Relaxed structures from a DFT study of these cases:
- Y on Al's site in Al2Y (Fd-3m)
- Al vacancy in Al2Y (Fd-3m)
- Y vacancy in Al2Y (Fd-3m)
- interstitial Al in Al2Y (Fd-3m)
- interstitial Y in Al2Y (Fd-3m)
- Al on Y's site in Al2Y (Fd-3m)

They can include metastable forms and reference structures, such as a clean host or a free molecule. Learned potentials proposed many of the starting structures, and made any amorphous part.

A periodic cell (Al127Y64), relaxed in r2SCAN:
191
Lattice="0 -15.7097 0 -15.7097 0 0 0 0 -15.7097" pbc="T T T"
Y -11.782 -7.856 -15.705
Y -3.926 0 -15.705
Al -14.708 -14.721 -14.708
Al -6.871 -14.727 -14.731
Al -12.771 -12.784 -14.708
Al -4.903 -12.766 -14.726
Al -10.791 -10.804 -14.729
Al -2.941 -10.804 -14.723
Al -8.835 -8.835 -14.729
Al -0.978 -8.841 -14.723
Al -14.726 -6.879 -14.726
Al -6.874 -6.872 -14.729
Al -12.765 -4.911 -14.731
Al -4.91 -4.909 -14.729
Al -10.799 -2.942 -14.738
Al -2.947 -2.947 -14.729
Al -8.84 -0.983 -14.738
Al -0.979 -0.992 -14.729
Y -9.787 -13.738 -13.754
Y -13.754 -1.995 -13.754
Y -1.95 -13.754 -13.738
Y -13.738 -9.833 -13.738
Y -5.887 -9.818 -13.746
Y -9.823 -5.89 -13.746
Y -1.964 -5.896 -13.746
Y -5.892 -1.959 -13.746
Al -4.909 -14.728 -12.764
Al -14.708 -12.784 -12.771
Al -6.871 -12.761 -12.765
Al -8.835 -10.799 -12.764
Al -0.965 -10.817 -12.764
Al -10.797 -8.835 -12.763
Al -2.942 -8.84 -12.761
Al -12.764 -6.873 -12.764
Al -4.909 -6.873 -12.764
Al -14.731 -4.911 -12.765
Al -6.876 -4.906 -12.767
Al -8.853 -2.929 -12.764
Al -0.984 -2.947 -12.764
Al -10.821 -0.962 -12.757
Al -2.947 -0.985 -12.763
Y -7.869 -15.702 -11.79
Y -11.774 -11.751 -11.774
Y -3.926 -11.787 -11.782
Y -15.705 -7.856 -11.782
Y -7.855 -7.85 -11.783
Y -11.79 -3.913 -11.79
Y -3.932 -3.928 -11.783
Y -0.032 -0.008 -11.774
Al -10.821 -14.735 -10.821
Al -2.947 -14.729 -10.797
Al -8.84 -12.754 -10.799
Al -0.979 -12.763 -10.791
Al -14.729 -10.804 -10.791
Al -6.872 -10.799 -10.799
Al -12.763 -8.835 -10.797
Al -4.908 -8.837 -10.8
Al -10.802 -6.867 -10.802
Al -2.945 -6.874 -10.8
Al -8.84 -4.905 -10.805
Al -0.984 -4.911 -10.799
Al -14.738 -2.942 -10.799
Al -6.877 -2.942 -10.805
Al -12.757 -0.962 -10.821
Al -4.915 -0.98 -10.802
Y -13.754 -13.738 -9.787
Y -5.892 -13.746 -9.823
Y -9.815 -9.811 -9.815
Y -1.964 -9.818 -9.816
Y -13.746 -5.89 -9.823
Y -5.893 -5.89 -9.818
Y -9.808 -1.974 -9.808
Y -1.971 -1.967 -9.815
Al -8.853 -14.728 -8.853
Al -12.764 -2.929 -8.853
Al -0.984 -14.728 -8.835
Al -10.799 -12.754 -8.84
Al -2.947 -12.763 -8.835
Al -12.764 -10.799 -8.835
Al -4.909 -10.798 -8.835
Al -14.729 -8.835 -8.835
Al -6.872 -8.834 -8.837
Al -8.838 -6.869 -8.838
Al -0.984 -6.873 -8.835
Al -10.805 -4.905 -8.84
Al -2.948 -4.91 -8.837
Al -4.914 -2.945 -8.838
Al -14.738 -0.983 -8.84
Al -6.877 -0.977 -8.84
Y -11.79 -15.702 -7.869
Y -7.854 -11.78 -7.854
Y -11.783 -7.85 -7.855
Y -3.928 -7.854 -7.854
Y -7.854 -3.928 -7.854
Y -0.003 -3.928 -7.854
Y -3.932 0 -7.855
Y -0.004 -11.779 -7.848
Al -14.731 -14.727 -6.871
Al -6.876 -14.725 -6.876
Al -12.765 -12.761 -6.871
Al -4.91 -12.763 -6.874
Al -10.799 -10.799 -6.872
Al -2.946 -10.801 -6.871
Al -8.837 -8.834 -6.872
Al -0.982 -8.836 -6.871
Al -14.729 -6.872 -6.874
Al -6.873 -6.872 -6.873
Al -12.767 -4.906 -6.876
Al -4.91 -4.909 -6.873
Al -10.805 -2.942 -6.877
Al -2.948 -2.945 -6.872
Al -8.84 -0.977 -6.877
Al -0.984 -0.983 -6.872
Y -9.823 -13.746 -5.892
Y -1.964 -13.746 -5.887
Y -13.746 -9.818 -5.887
Y -5.89 -9.818 -5.89
Y -9.818 -5.89 -5.893
Y -1.964 -5.892 -5.89
Y -13.746 -1.959 -5.892
Y -5.893 -1.964 -5.893
Al -12.764 -14.728 -4.909
Al -4.909 -14.728 -4.909
Al -14.726 -12.766 -4.903
Al -6.874 -12.763 -4.91
Al -8.835 -10.798 -4.909
Al -0.981 -10.801 -4.905
Al -10.8 -8.837 -4.908
Al -2.945 -8.837 -4.908
Al -12.764 -6.873 -4.909
Al -4.909 -6.873 -4.909
Al -14.729 -4.909 -4.91
Al -6.873 -4.909 -4.91
Al -8.838 -2.945 -4.914
Al -0.984 -2.948 -4.909
Al -10.802 -0.98 -4.915
Al -2.945 -0.983 -4.908
Y -11.782 -11.787 -3.926
Y -3.926 -11.782 -3.926
Y -7.854 -7.854 -3.928
Y 0 -7.856 -3.926
Y -11.783 -3.928 -3.932
Y -3.928 -3.928 -3.928
Y -15.705 0 -3.926
Y -7.855 0 -3.932
Al -10.797 -14.729 -2.947
Al -2.942 -14.731 -2.942
Al -8.835 -12.763 -2.947
Al -0.978 -12.769 -2.941
Al -14.723 -10.804 -2.941
Al -6.871 -10.801 -2.946
Al -12.761 -8.84 -2.942
Al -4.908 -8.837 -2.945
Al -10.8 -6.874 -2.945
Al -2.945 -6.874 -2.945
Al -8.837 -4.91 -2.948
Al -0.982 -4.912 -2.946
Al -14.729 -2.947 -2.947
Al -6.872 -2.945 -2.948
Al -12.763 -0.985 -2.947
Al -4.908 -0.983 -2.945
Y -5.887 -13.746 -1.964
Y -9.816 -9.818 -1.964
Y -1.964 -9.818 -1.964
Y -13.746 -5.896 -1.964
Y -5.89 -5.892 -1.964
Y -9.815 -1.967 -1.971
Y -1.964 -1.966 -1.964
Y -13.738 -13.754 -1.95
Al -8.835 -14.728 -0.984
Al -0.965 -14.728 -0.965
Al -10.791 -12.763 -0.979
Al -2.941 -12.769 -0.978
Al -12.764 -10.817 -0.965
Al -4.905 -10.801 -0.981
Al -14.723 -8.841 -0.978
Al -6.871 -8.836 -0.982
Al -8.835 -6.873 -0.984
Al -0.981 -6.877 -0.981
Al -10.799 -4.911 -0.984
Al -2.946 -4.912 -0.982
Al -12.764 -2.947 -0.984
Al -4.909 -2.948 -0.984
Al -14.729 -0.992 -0.979
Al -6.872 -0.983 -0.984
Y -7.848 -11.779 -0.004
Y -0.01 -11.772 -0.01
Y -3.926 -7.856 0
Y -7.854 -3.928 -0.003
Y -0.004 -3.935 -0.004
Y -11.774 -0.008 -0.032

A periodic cell (Al127Y65), relaxed in r2SCAN:
192
Lattice="0 -15.7097 0 -15.7097 0 0 0 0 -15.7097" pbc="T T T"
Al -14.81 -14.721 -14.81
Al -12.771 -12.682 -14.81
Al -10.773 -10.77 -14.751
Al -10.778 -2.976 -14.755
Al -8.807 -1.005 -14.755
Al -1.012 -1.009 -14.751
Al -6.862 -14.727 -14.736
Al -4.904 -12.763 -14.73
Al -2.95 -10.799 -14.725
Al -8.828 -8.827 -14.734
Al -0.983 -8.833 -14.725
Al -14.73 -6.878 -14.73
Al -6.869 -6.872 -14.731
Al -12.765 -4.921 -14.736
Al -4.91 -4.914 -14.731
Al -2.955 -2.954 -14.734
Y -9.748 -13.707 -13.785
Y -13.785 -2.035 -13.785
Y -1.967 -13.753 -13.739
Y -13.739 -9.815 -13.739
Y -5.885 -9.817 -13.746
Y -9.819 -5.894 -13.748
Y -1.966 -5.897 -13.746
Y -5.888 -1.963 -13.748
Y -12.764 -14.728 -12.764
Al -4.909 -14.728 -12.764
Al -6.862 -12.756 -12.765
Al -14.81 -12.682 -12.771
Al -8.82 -10.783 -12.764
Al -0.994 -10.788 -12.756
Al -10.792 -8.825 -12.764
Al -2.955 -8.828 -12.766
Al -12.764 -6.873 -12.764
Al -4.909 -6.873 -12.764
Al -14.736 -4.921 -12.765
Al -6.864 -4.918 -12.763
Al -8.824 -2.958 -12.772
Al -0.999 -2.963 -12.764
Al -10.719 -1.064 -12.757
Al -2.957 -0.99 -12.764
Y -7.851 -15.703 -11.789
Y -3.93 -11.783 -11.78
Y 0.001 -7.852 -11.78
Y -7.853 -7.849 -11.782
Y -11.789 -3.931 -11.789
Y -3.933 -3.929 -11.782
Y -11.743 -11.711 -11.743
Y -0.071 -0.039 -11.743
Al -2.957 -14.728 -10.792
Al -8.807 -12.737 -10.778
Al -1.012 -12.741 -10.773
Al -14.751 -10.77 -10.773
Al -6.864 -10.792 -10.795
Al -12.764 -8.825 -10.792
Al -4.909 -8.832 -10.798
Al -10.799 -6.868 -10.799
Al -2.95 -6.874 -10.798
Al -8.835 -4.914 -10.803
Al -0.991 -4.919 -10.795
Al -14.755 -2.976 -10.778
Al -6.869 -2.947 -10.803
Al -4.915 -0.983 -10.799
Al -10.719 -14.735 -10.719
Al -12.757 -1.064 -10.719
Y -5.888 -13.744 -9.819
Y -9.81 -9.804 -9.81
Y -1.977 -9.806 -9.81
Y -13.748 -5.894 -9.819
Y -5.892 -5.89 -9.816
Y -9.786 -1.996 -9.786
Y -1.978 -1.973 -9.81
Y -13.785 -13.707 -9.748
Al -8.824 -14.72 -8.824
Al -0.999 -14.728 -8.82
Al -2.955 -12.758 -8.828
Al -10.778 -12.737 -8.807
Al -12.764 -10.783 -8.82
Al -4.909 -10.795 -8.831
Al -14.734 -8.827 -8.828
Al -6.871 -8.832 -8.835
Al -8.835 -6.869 -8.835
Al -0.987 -6.873 -8.831
Al -10.803 -4.914 -8.835
Al -2.95 -4.912 -8.835
Al -12.772 -2.958 -8.824
Al -4.913 -2.947 -8.835
Al -14.755 -1.005 -8.807
Al -6.869 -0.979 -8.835
Y -11.789 -15.703 -7.851
Y -3.93 -7.852 -7.852
Y -11.782 -7.849 -7.853
Y -3.933 0 -7.853
Y -7.842 -11.774 -7.842
Y -0.009 -11.773 -7.84
Y -7.847 -3.935 -7.847
Y -0.009 -3.94 -7.842
Al -14.736 -14.727 -6.862
Al -6.864 -14.729 -6.864
Al -12.765 -12.756 -6.862
Al -4.91 -12.761 -6.869
Al -10.795 -10.792 -6.864
Al -2.948 -10.798 -6.868
Al -8.835 -8.832 -6.871
Al -0.984 -8.834 -6.868
Al -14.731 -6.872 -6.869
Al -6.871 -6.873 -6.871
Al -12.763 -4.918 -6.864
Al -4.909 -4.911 -6.871
Al -10.803 -2.947 -6.869
Al -2.95 -2.948 -6.871
Al -8.835 -0.979 -6.869
Al -0.991 -0.988 -6.864
Y -9.819 -13.744 -5.888
Y -1.966 -13.746 -5.885
Y -13.746 -9.817 -5.885
Y -5.888 -9.816 -5.888
Y -9.816 -5.89 -5.892
Y -1.967 -5.894 -5.888
Y -13.748 -1.963 -5.888
Y -5.892 -1.966 -5.892
Al -12.764 -14.728 -4.909
Al -4.909 -14.728 -4.909
Al -14.73 -12.763 -4.904
Al -6.869 -12.761 -4.91
Al -8.831 -10.795 -4.909
Al -0.984 -10.799 -4.906
Al -10.798 -8.832 -4.909
Al -2.947 -8.835 -4.909
Al -12.764 -6.873 -4.909
Al -4.909 -6.873 -4.909
Al -14.731 -4.914 -4.91
Al -6.871 -4.911 -4.909
Al -0.987 -2.951 -4.909
Al -8.835 -2.947 -4.913
Al -10.799 -0.983 -4.915
Al -2.95 -0.985 -4.909
Y -11.78 -11.783 -3.93
Y -3.926 -11.78 -3.926
Y -7.852 -7.852 -3.93
Y -0.002 -7.856 -3.926
Y -11.782 -3.929 -3.933
Y -3.93 -3.93 -3.93
Y -7.853 0 -3.933
Y 0.001 -0.002 -3.93
Al -10.792 -14.728 -2.957
Al -2.955 -14.726 -2.955
Al -8.828 -12.758 -2.955
Al -12.766 -8.828 -2.955
Al -8.835 -4.912 -2.95
Al -14.734 -2.954 -2.955
Al -6.871 -2.948 -2.95
Al -12.764 -0.99 -2.957
Al -0.983 -12.767 -2.95
Al -14.725 -10.799 -2.95
Al -6.868 -10.798 -2.948
Al -4.909 -8.835 -2.947
Al -10.798 -6.874 -2.95
Al -2.947 -6.873 -2.947
Al -0.984 -4.914 -2.948
Al -4.909 -0.985 -2.95
Y -13.739 -13.753 -1.967
Y -5.885 -13.746 -1.966
Y -9.81 -9.806 -1.977
Y -1.971 -9.811 -1.971
Y -13.746 -5.897 -1.966
Y -5.888 -5.894 -1.967
Y -9.81 -1.973 -1.978
Y -1.977 -1.972 -1.977
Al -8.82 -14.728 -0.999
Al -0.994 -14.736 -0.994
Al -2.95 -12.767 -0.983
Al -10.773 -12.741 -1.012
Al -12.756 -10.788 -0.994
Al -4.906 -10.799 -0.984
Al -14.725 -8.833 -0.983
Al -6.868 -8.834 -0.984
Al -8.831 -6.873 -0.987
Al -0.984 -6.877 -0.984
Al -10.795 -4.919 -0.991
Al -2.948 -4.914 -0.984
Al -12.764 -2.963 -0.999
Al -4.909 -2.951 -0.987
Al -14.751 -1.009 -1.012
Al -6.864 -0.988 -0.991
Y -11.743 -0.039 -0.071
Y -7.84 -11.773 -0.009
Y -0.033 -11.75 -0.033
Y -11.78 -7.852 0.001
Y -3.926 -7.856 -0.002
Y -7.842 -3.94 -0.009
Y -0.009 -3.942 -0.009
Y -3.93 -0.002 0.001

A periodic cell (Al129Y63), relaxed in r2SCAN:
192
Lattice="0 -15.7097 0 -15.7097 0 0 0 0 -15.7097" pbc="T T T"
Y -11.779 -15.703 -15.703
Y -15.703 -11.779 -15.703
Y -3.934 -7.858 -15.703
Y -7.858 -3.934 -15.703
Al -14.72 -14.72 -14.72
Al -6.867 -14.733 -14.733
Al -12.754 -12.754 -14.711
Al -4.904 -12.77 -14.733
Al -10.795 -10.795 -14.718
Al -2.945 -10.8 -14.729
Al -8.842 -8.842 -14.718
Al -0.983 -8.837 -14.729
Al -14.733 -6.867 -14.733
Al -6.883 -6.883 -14.711
Al -12.77 -4.904 -14.733
Al -4.917 -4.917 -14.72
Al -10.8 -2.945 -14.729
Al -2.947 -2.947 -14.725
Al -8.837 -0.983 -14.729
Al -0.981 -0.981 -14.725
Y -9.813 -13.724 -13.724
Y -1.958 -13.747 -13.747
Y -13.724 -9.813 -13.724
Y -5.913 -9.824 -13.724
Y -9.824 -5.913 -13.724
Y -1.969 -5.89 -13.747
Y -13.747 -1.958 -13.747
Y -5.89 -1.969 -13.747
Al -12.754 -14.711 -12.754
Al -4.904 -14.733 -12.77
Al -14.711 -12.754 -12.754
Al -6.861 -12.777 -12.777
Al -8.818 -10.82 -12.779
Al -0.974 -10.8 -12.766
Al -10.82 -8.818 -12.779
Al -2.954 -8.837 -12.766
Al -12.777 -6.861 -12.777
Al -4.926 -6.883 -12.754
Al -14.733 -4.904 -12.77
Al -6.883 -4.926 -12.754
Al -8.837 -2.954 -12.766
Al -0.981 -2.946 -12.764
Al -10.8 -0.974 -12.766
Al -2.946 -0.981 -12.764
Y -15.703 -15.703 -11.779
Y -3.909 -11.789 -11.789
Y -0.018 -7.848 -11.789
Y -11.789 -3.909 -11.789
Y -3.934 -3.934 -11.779
Y -7.848 -0.018 -11.789
Y -11.696 -11.696 -11.696
Y -7.941 -7.941 -11.696
Al -10.795 -14.718 -10.795
Al -2.945 -14.729 -10.8
Al -8.818 -12.779 -10.82
Al -0.974 -12.766 -10.8
Al -14.718 -10.795 -10.795
Al -6.858 -10.82 -10.82
Al -12.779 -8.818 -10.82
Al -4.919 -8.842 -10.795
Al -10.82 -6.858 -10.82
Al -2.954 -6.871 -10.8
Al -8.842 -4.919 -10.795
Al -0.983 -4.908 -10.8
Al -6.871 -2.954 -10.8
Al -14.729 -2.945 -10.8
Al -12.766 -0.974 -10.8
Al -4.908 -0.983 -10.8
Y -13.724 -13.724 -9.813
Y -5.913 -13.724 -9.824
Al -9.819 -9.819 -9.819
Y -1.964 -9.819 -9.819
Y -13.724 -5.913 -9.824
Y -5.913 -5.913 -9.813
Y -9.819 -1.964 -9.819
Y -1.964 -1.964 -9.819
Al -8.842 -14.718 -8.842
Al -0.983 -14.729 -8.837
Al -10.82 -12.779 -8.818
Al -2.954 -12.766 -8.837
Al -12.779 -10.82 -8.818
Al -4.919 -10.795 -8.842
Al -14.718 -8.842 -8.842
Al -6.858 -8.818 -8.818
Al -8.818 -6.858 -8.818
Al -0.974 -6.871 -8.837
Al -10.795 -4.919 -8.842
Al -2.945 -4.908 -8.837
Al -12.766 -2.954 -8.837
Al -4.908 -2.945 -8.837
Al -14.729 -0.983 -8.837
Al -6.871 -0.974 -8.837
Y -3.934 -15.703 -7.858
Y -7.941 -11.696 -7.941
Y -11.696 -7.941 -7.941
Y -15.703 -3.934 -7.858
Y -0.018 -11.789 -7.848
Y -3.909 -7.848 -7.848
Y -7.848 -3.909 -7.848
Y -11.789 -0.018 -7.848
Al -14.733 -14.733 -6.867
Al -6.883 -14.711 -6.883
Al -12.777 -12.777 -6.861
Al -4.926 -12.754 -6.883
Al -10.82 -10.82 -6.858
Al -2.954 -10.8 -6.871
Al -8.818 -8.818 -6.858
Al -0.974 -8.837 -6.871
Al -14.711 -6.883 -6.883
Al -6.861 -6.861 -6.861
Al -12.754 -4.926 -6.883
Al -4.904 -4.904 -6.867
Al -10.8 -2.954 -6.871
Al -2.946 -2.946 -6.874
Al -8.837 -0.974 -6.871
Al -0.981 -0.981 -6.874
Y -9.824 -13.724 -5.913
Y -1.969 -13.747 -5.89
Y -13.724 -9.824 -5.913
Y -5.913 -9.813 -5.913
Y -9.813 -5.913 -5.913
Y -1.958 -5.89 -5.89
Y -13.747 -1.969 -5.89
Y -5.89 -1.958 -5.89
Al -12.77 -14.733 -4.904
Al -4.917 -14.72 -4.917
Al -14.733 -12.77 -4.904
Al -6.883 -12.754 -4.926
Al -8.842 -10.795 -4.919
Al -0.983 -10.8 -4.908
Al -10.795 -8.842 -4.919
Al -2.945 -8.837 -4.908
Al -12.754 -6.883 -4.926
Al -4.904 -6.867 -4.904
Al -14.72 -4.917 -4.917
Al -6.867 -4.904 -4.904
Al -8.837 -2.945 -4.908
Al -0.981 -2.947 -4.912
Al -10.8 -0.983 -4.908
Al -2.947 -0.981 -4.912
Y -7.858 -15.703 -3.934
Y -11.789 -11.789 -3.909
Y -3.934 -11.779 -3.934
Y -15.703 -7.858 -3.934
Y -7.848 -7.848 -3.909
Y -11.779 -3.934 -3.934
Y -3.922 -3.922 -3.922
Y -0.006 -0.006 -3.922
Al -8.837 -12.766 -2.954
Al -6.871 -10.8 -2.954
Al -12.766 -8.837 -2.954
Al -10.8 -6.871 -2.954
Al -10.8 -14.729 -2.945
Al -2.947 -14.725 -2.947
Al -0.981 -12.764 -2.946
Al -14.729 -10.8 -2.945
Al -4.908 -8.837 -2.945
Al -2.946 -6.874 -2.946
Al -8.837 -4.908 -2.945
Al -0.981 -4.912 -2.947
Al -14.725 -2.947 -2.947
Al -6.874 -2.946 -2.946
Al -12.764 -0.981 -2.946
Al -4.912 -0.981 -2.947
Y -13.747 -13.747 -1.958
Y -5.89 -13.747 -1.969
Y -9.819 -9.819 -1.964
Y -1.964 -9.819 -1.964
Y -13.747 -5.89 -1.969
Y -5.89 -5.89 -1.958
Y -9.819 -1.964 -1.964
Y -1.964 -1.964 -1.964
Al -8.837 -14.729 -0.983
Al -0.981 -14.725 -0.981
Al -10.8 -12.766 -0.974
Al -2.946 -12.764 -0.981
Al -12.766 -10.8 -0.974
Al -4.908 -10.8 -0.983
Al -14.729 -8.837 -0.983
Al -6.871 -8.837 -0.974
Al -8.837 -6.871 -0.974
Al -0.981 -6.874 -0.981
Al -10.8 -4.908 -0.983
Al -2.947 -4.912 -0.981
Al -12.764 -2.946 -0.981
Al -4.912 -2.947 -0.981
Al -14.725 -0.981 -0.981
Al -6.874 -0.981 -0.981
Y -7.848 -11.789 -0.018
Y -11.789 -7.848 -0.018
Y -0.006 -3.922 -0.006
Y -3.922 -0.006 -0.006
